Relaxed structures: F-43m ZnS(110) on Immm Rb2PtS2(013)

6 cells of ZnS(110) on 3 of Rb2PtS2(013), with [001] along [100]; the film is strained by +4.8% and +1.7% in the plane and −1.7% along its normal. The learned potential PET-MAD placed the film on the substrate, for up to three pairs of terminations. DFT then relaxed up to 6 Å on each side of the interface, with the rest of the substrate held and the rest of the film rigid, and the same atoms of each slab alone.

The interface (24 Pt, 48 Rb, 108 S and 60 Zn atoms), relaxed in r2SCAN+rVV10:
240
Lattice="-10.9245 0 0 -5.4622 -11.943 0 0 0 56" pbc="T T F"
S -12.745 -11.893 7.359
S -9.103 -11.893 7.359
S -5.462 -11.893 7.359
Rb -10.923 -6.775 7.661
Rb -7.282 -6.775 7.661
Rb -3.64 -6.775 7.661
Pt -14.566 -10.544 8.004
Pt -10.925 -10.544 8.004
Pt -7.283 -10.544 8.004
Rb -9.097 -2.407 8.116
Rb -5.455 -2.407 8.116
Rb -1.814 -2.407 8.116
S -12.745 -9.168 8.635
S -9.104 -9.168 8.635
S -5.462 -9.168 8.635
S -12.747 -5.269 9.971
S -9.106 -5.269 9.971
S -5.464 -5.269 9.971
Rb -12.742 -11.767 10.697
Rb -9.1 -11.767 10.697
Rb -5.459 -11.767 10.697
Pt -10.927 -3.942 10.723
Pt -7.286 -3.942 10.723
Pt -3.644 -3.942 10.723
Rb -14.564 -7.984 11.111
Rb -10.922 -7.984 11.111
Rb -7.281 -7.984 11.111
S -9.106 -2.602 11.463
S -5.464 -2.602 11.463
S -1.823 -2.602 11.463
S -14.566 -10.627 13.199
S -10.925 -10.627 13.199
S -7.283 -10.627 13.199
Rb -12.745 -5.152 13.601
Rb -9.104 -5.152 13.601
Rb -5.462 -5.152 13.601
Pt -12.745 -9.234 13.825
Pt -9.104 -9.234 13.825
Pt -5.462 -9.234 13.825
Rb -10.925 -1.373 14.049
Rb -7.283 -1.373 14.049
Rb -3.642 -1.373 14.049
S -10.925 -7.841 14.451
S -7.283 -7.841 14.451
S -3.642 -7.841 14.451
S -10.925 -4.003 16.176
S -7.283 -4.003 16.176
S -3.642 -4.003 16.176
Rb -14.566 -10.471 16.578
Rb -10.925 -10.471 16.578
Rb -7.283 -10.471 16.578
Pt -9.104 -2.61 16.802
Pt -5.462 -2.61 16.802
Pt -1.821 -2.61 16.802
Rb -12.745 -6.692 17.026
Rb -9.104 -6.692 17.026
Rb -5.462 -6.692 17.026
S -10.925 -1.217 17.428
S -7.283 -1.217 17.428
S -3.642 -1.217 17.428
S -12.745 -9.322 19.154
S -9.104 -9.322 19.154
S -5.462 -9.322 19.154
Rb -10.925 -3.847 19.555
Rb -7.283 -3.847 19.555
Rb -3.642 -3.847 19.555
Pt -10.925 -7.929 19.779
Pt -7.283 -7.929 19.779
Pt -3.642 -7.929 19.779
Rb -9.104 -0.068 20.003
Rb -5.462 -0.068 20.003
Rb -1.821 -0.068 20.003
S -12.745 -6.536 20.405
S -9.104 -6.536 20.405
S -5.462 -6.536 20.405
S -9.104 -2.697 22.131
S -5.462 -2.697 22.131
S -1.821 -2.697 22.131
Rb -12.745 -9.166 22.532
Rb -9.104 -9.166 22.532
Rb -5.462 -9.166 22.532
Pt -10.925 -1.305 22.756
Pt -7.283 -1.305 22.756
Pt -3.642 -1.305 22.756
Rb -10.925 -5.387 22.98
Rb -7.283 -5.387 22.98
Rb -3.642 -5.387 22.98
S -14.566 -11.855 23.382
S -10.925 -11.855 23.382
S -7.283 -11.855 23.382
S -10.934 -7.957 25.085
S -7.285 -7.971 25.129
S -3.663 -7.967 25.14
Rb -5.438 -2.568 25.43
Rb -1.837 -2.587 25.461
Rb -9.144 -2.626 25.555
Rb -12.747 -10.611 25.791
Pt -12.754 -6.61 25.815
Pt -9.115 -6.61 25.794
Pt -5.477 -6.609 25.847
Rb -9.106 -10.688 25.933
Rb -5.476 -10.658 25.878
S -10.931 -5.254 26.499
S -7.311 -5.259 26.525
S -3.644 -5.26 26.552
S -7.266 -1.246 27.707
S -10.997 -1.273 27.89
S -3.615 -1.297 27.998
Pt -14.566 -11.878 28.437
Pt -10.949 -11.875 28.527
Rb -10.939 -7.971 28.474
Rb -7.339 -7.99 28.56
Rb -14.536 -7.931 28.622
Pt -7.296 -11.884 28.737
Rb -5.544 -3.754 28.762
Rb -1.74 -3.742 28.916
S -12.789 -10.507 29.052
S -5.377 -10.564 29.295
S -9.197 -10.573 29.499
Rb -8.809 -2.627 30.161
Zn -10.447 -10.795 31.479
Zn -5.322 -10.774 31.608
S -11.794 -8.711 31.691
S -6.374 -0.842 31.72
S -6.499 -8.632 31.769
S -11.832 -4.827 31.836
S -6.406 -4.742 31.783
S -1.027 -0.936 31.756
Zn -10.844 -6.824 32.392
Zn -5.465 -6.755 32.383
Zn -5.395 -2.732 32.373
Zn -11.025 -2.8 32.539
S -14.644 -10.745 33.471
Zn -13.209 -8.866 33.511
S -9.149 -10.749 33.572
Zn -7.807 -8.825 33.639
Zn -7.741 -0.673 33.564
Zn -2.33 -0.715 33.623
S -3.611 -6.802 33.693
Zn -7.815 -4.757 33.695
Zn -2.371 -4.812 33.687
S -9.063 -2.758 33.708
S -3.597 -2.799 33.735
S -9.05 -6.755 33.758
Zn -10.497 -10.742 35.483
Zn -5.007 -10.746 35.459
S -11.863 -8.771 35.492
S -6.37 -8.777 35.527
S -11.828 -4.773 35.538
S -6.354 -4.781 35.537
S -6.387 -0.778 35.516
S -0.907 -0.777 35.529
Zn -10.549 -6.791 35.582
Zn -5.065 -6.804 35.569
Zn -10.533 -2.755 35.584
Zn -5.077 -2.763 35.575
S -14.557 -10.747 37.392
S -9.095 -10.747 37.392
Zn -13.243 -8.758 37.393
Zn -7.78 -8.758 37.393
S -9.095 -6.766 37.392
S -3.633 -6.766 37.392
Zn -7.78 -4.777 37.393
Zn -2.318 -4.777 37.393
S -9.095 -2.785 37.392
S -3.633 -2.785 37.392
Zn -7.78 -0.795 37.393
Zn -2.318 -0.795 37.393
Zn -10.511 -10.748 39.258
Zn -5.049 -10.748 39.258
S -11.826 -8.757 39.258
S -6.364 -8.757 39.258
Zn -10.511 -6.767 39.258
Zn -5.049 -6.767 39.258
S -11.826 -4.776 39.258
S -6.364 -4.776 39.258
Zn -10.511 -2.786 39.258
Zn -5.049 -2.786 39.258
S -6.364 -0.795 39.258
S -0.902 -0.795 39.258
S -14.557 -10.747 41.124
S -9.095 -10.747 41.124
Zn -13.243 -8.758 41.124
Zn -7.78 -8.758 41.124
S -9.095 -6.766 41.124
S -3.633 -6.766 41.124
Zn -7.78 -4.777 41.124
Zn -2.318 -4.777 41.124
S -9.095 -2.785 41.124
S -3.633 -2.785 41.124
Zn -7.78 -0.795 41.124
Zn -2.318 -0.795 41.124
Zn -10.511 -10.748 42.99
Zn -5.049 -10.748 42.99
S -11.826 -8.757 42.989
S -6.364 -8.757 42.989
Zn -10.511 -6.767 42.99
Zn -5.049 -6.767 42.99
S -11.826 -4.776 42.989
S -6.364 -4.776 42.989
Zn -10.511 -2.786 42.99
Zn -5.049 -2.786 42.99
S -6.364 -0.795 42.989
S -0.902 -0.795 42.989
Zn -13.248 -8.754 44.833
Zn -7.786 -8.754 44.833
Zn -7.786 -4.773 44.833
Zn -2.324 -4.773 44.833
Zn -7.786 -0.792 44.833
Zn -2.324 -0.792 44.833
S -14.573 -10.745 44.869
S -9.11 -10.745 44.869
S -9.11 -6.764 44.869
S -3.648 -6.764 44.869
S -9.11 -2.783 44.869
S -3.648 -2.783 44.869
S -11.831 -8.752 46.723
S -6.369 -8.752 46.723
S -11.831 -4.771 46.723
S -6.369 -4.771 46.723
S -6.369 -0.789 46.723
S -0.906 -0.789 46.723
Zn -10.523 -10.742 46.783
Zn -5.061 -10.742 46.783
Zn -10.523 -6.761 46.783
Zn -5.061 -6.761 46.783
Zn -10.523 -2.78 46.783
Zn -5.061 -2.78 46.783
Zn -13.635 -8.749 48.143
Zn -8.173 -8.749 48.143
Zn -8.173 -4.768 48.143
Zn -2.711 -4.768 48.143
Zn -8.173 -0.787 48.143
Zn -2.711 -0.787 48.143
S -14.63 -10.74 48.659
S -9.168 -10.74 48.659
S -9.168 -6.759 48.659
S -3.706 -6.759 48.659
S -9.168 -2.778 48.659
S -3.706 -2.778 48.659

The strained slab of F-43m ZnS(110) alone (60 S and 60 Zn atoms), relaxed in r2SCAN+rVV10:
120
Lattice="-10.9245 0 0 -5.4622 -11.943 0 0 0 30.24" pbc="T T F"
S -11.909 -8.754 6.652
S -6.446 -8.755 6.652
S -11.909 -4.774 6.652
S -6.446 -4.774 6.652
S -6.446 -0.795 6.652
S -0.984 -0.794 6.652
Zn -10.916 -10.745 7.17
Zn -5.454 -10.745 7.17
Zn -10.915 -6.763 7.168
Zn -5.453 -6.763 7.169
Zn -10.915 -2.783 7.168
Zn -5.452 -2.783 7.167
Zn -13.263 -8.757 8.527
Zn -7.801 -8.757 8.527
Zn -7.801 -4.776 8.527
Zn -2.338 -4.776 8.527
Zn -7.801 -0.795 8.527
Zn -2.338 -0.795 8.527
S -14.573 -10.748 8.595
S -9.11 -10.748 8.595
S -9.11 -6.767 8.594
S -3.648 -6.767 8.595
S -9.11 -2.786 8.594
S -3.648 -2.786 8.594
S -11.853 -8.759 10.445
S -6.391 -8.759 10.445
S -11.853 -4.778 10.445
S -6.391 -4.778 10.445
S -6.391 -0.797 10.445
S -0.929 -0.797 10.445
Zn -10.533 -10.75 10.48
Zn -5.07 -10.75 10.48
Zn -10.532 -6.769 10.48
Zn -5.07 -6.769 10.48
Zn -10.532 -2.788 10.48
Zn -5.07 -2.788 10.479
S -14.566 -10.753 12.322
S -9.103 -10.753 12.322
Zn -13.251 -8.763 12.322
Zn -7.789 -8.763 12.322
S -9.103 -6.772 12.322
S -3.641 -6.772 12.322
Zn -7.789 -4.782 12.322
Zn -2.326 -4.782 12.322
S -9.103 -2.791 12.322
S -3.641 -2.791 12.322
Zn -7.789 -0.801 12.322
Zn -2.327 -0.801 12.322
Zn -10.52 -10.753 14.188
Zn -5.058 -10.753 14.188
S -11.835 -8.762 14.188
S -6.372 -8.762 14.188
Zn -10.52 -6.772 14.188
Zn -5.058 -6.772 14.188
S -11.835 -4.781 14.188
S -6.372 -4.781 14.188
Zn -10.52 -2.791 14.188
Zn -5.058 -2.791 14.188
S -6.372 -0.8 14.188
S -0.91 -0.8 14.188
S -14.566 -10.753 16.053
S -9.103 -10.753 16.053
Zn -13.251 -8.763 16.054
Zn -7.789 -8.763 16.054
S -9.103 -6.772 16.053
S -3.641 -6.772 16.053
Zn -7.789 -4.782 16.054
Zn -2.326 -4.782 16.054
S -9.103 -2.791 16.053
S -3.641 -2.791 16.053
Zn -7.789 -0.801 16.054
Zn -2.327 -0.801 16.054
Zn -10.52 -10.753 17.919
Zn -5.058 -10.753 17.919
S -11.835 -8.762 17.919
S -6.372 -8.762 17.919
Zn -10.52 -6.772 17.919
Zn -5.058 -6.772 17.919
S -11.835 -4.781 17.919
S -6.372 -4.781 17.919
Zn -10.52 -2.791 17.919
Zn -5.058 -2.791 17.919
S -6.372 -0.8 17.919
S -0.91 -0.8 17.919
S -14.581 -10.75 19.799
S -9.119 -10.75 19.799
Zn -13.257 -8.759 19.763
Zn -7.794 -8.759 19.763
S -9.119 -6.769 19.799
S -3.657 -6.769 19.799
Zn -7.794 -4.778 19.763
Zn -2.332 -4.778 19.763
S -9.119 -2.788 19.799
S -3.657 -2.788 19.799
Zn -7.794 -0.797 19.763
Zn -2.332 -0.797 19.763
Zn -10.531 -10.747 21.713
Zn -5.069 -10.747 21.713
S -11.839 -8.757 21.653
S -6.377 -8.757 21.653
Zn -10.531 -6.766 21.713
Zn -5.069 -6.766 21.713
S -11.839 -4.776 21.653
S -6.377 -4.776 21.653
Zn -10.531 -2.785 21.713
Zn -5.069 -2.785 21.713
S -6.377 -0.795 21.653
S -0.915 -0.795 21.653
Zn -13.643 -8.754 23.072
Zn -8.181 -8.754 23.072
Zn -8.181 -4.773 23.072
Zn -2.719 -4.773 23.072
Zn -8.181 -0.792 23.072
Zn -2.719 -0.792 23.072
S -14.639 -10.746 23.588
S -9.177 -10.746 23.588
S -9.177 -6.765 23.588
S -3.714 -6.765 23.588
S -9.176 -2.784 23.588
S -3.714 -2.784 23.588
